Monoclinic Li3Lu3SeS5 from first principles

Li3Lu3SeS5 was modelled from LiLuS2 (R-3m; itself a constructed crystal) by replacing 16.7% of the S by Se in an ordered pattern.

Method
We optimised the atoms and lattice with plane-wave HSE06, keeping the symmetry. For comparison we relaxed it with r2SCAN and the machine-learned potential PET-MAD-S 1.6.

Computing times, on virtual CPUs of a shared AMD EPYC server
Method | k-points | One run
HSE06 | 3×3×3 | 60 s on 2 CPUs
r2SCAN | 4×5×5 | 1.7 min on 1 CPU
r2SCAN+rVV10 | 4×5×5 | 60 s on 1 CPU
PET-MAD-S 1.6 | n/a | under 1 s on 1 CPU
One run is the wall time to compute the 12-atom cell from scratch, at fixed geometry with those k-points, plus any analysis of its bands, orbitals and charges, which differs between methods. Semilocal runs correct the energies, forces and stresses of HSE06 for a coarse k-mesh, and a single run's time leaves them out.

The formation energy's elemental references include the S8 molecule. The HSE06 k-mesh is coarse, which can put its gap about 0.05 eV off.

Structure
data_Li3Lu3SeS5
_symmetry_space_group_name_H-M 'Cm'
_symmetry_Int_Tables_number 8
_cell_length_a 6.675
_cell_length_b 11.558
_cell_length_c 6.585
_cell_angle_alpha 90
_cell_angle_beta 109.79
_cell_angle_gamma 90
loop_
_atom_site_label
_atom_site_fract_x
_atom_site_fract_y
_atom_site_fract_z
Li1 0.9861 0 0.001
Li2 0.0078 0.3263 0.9989
Se1 0.2558 0 0.7634
S1 0.2467 0.3339 0.7422
S2 0.2494 0.1668 0.2546
S3 0.7546 0 0.255
Lu1 0.5013 0 0.4935
Lu2 0.4972 0.3315 0.4978

Properties
Band gap (eV): HSE06 gives 2.85, r2SCAN gives 2.32
Formation energy (eV/atom): HSE06 gives −2.002, r2SCAN gives −2.082, PET-MAD-S 1.6 gives −2.093
Volume per atom (Å³): HSE06 gives 19.92, r2SCAN gives 19.86, PET-MAD-S 1.6 gives 19.76
Bulk modulus (GPa): HSE06 gives 51, r2SCAN gives 53, PET-MAD-S 1.6 gives 53

In HSE06 the gap is indirect.

Stability
At 0 K, PBEsol in a DFT program finds no imaginary vibration at the zone centre. Its HSE06 energy of mixing from LiLuS2 and LiLuSe2 in the R-3m structure is +3 meV/atom.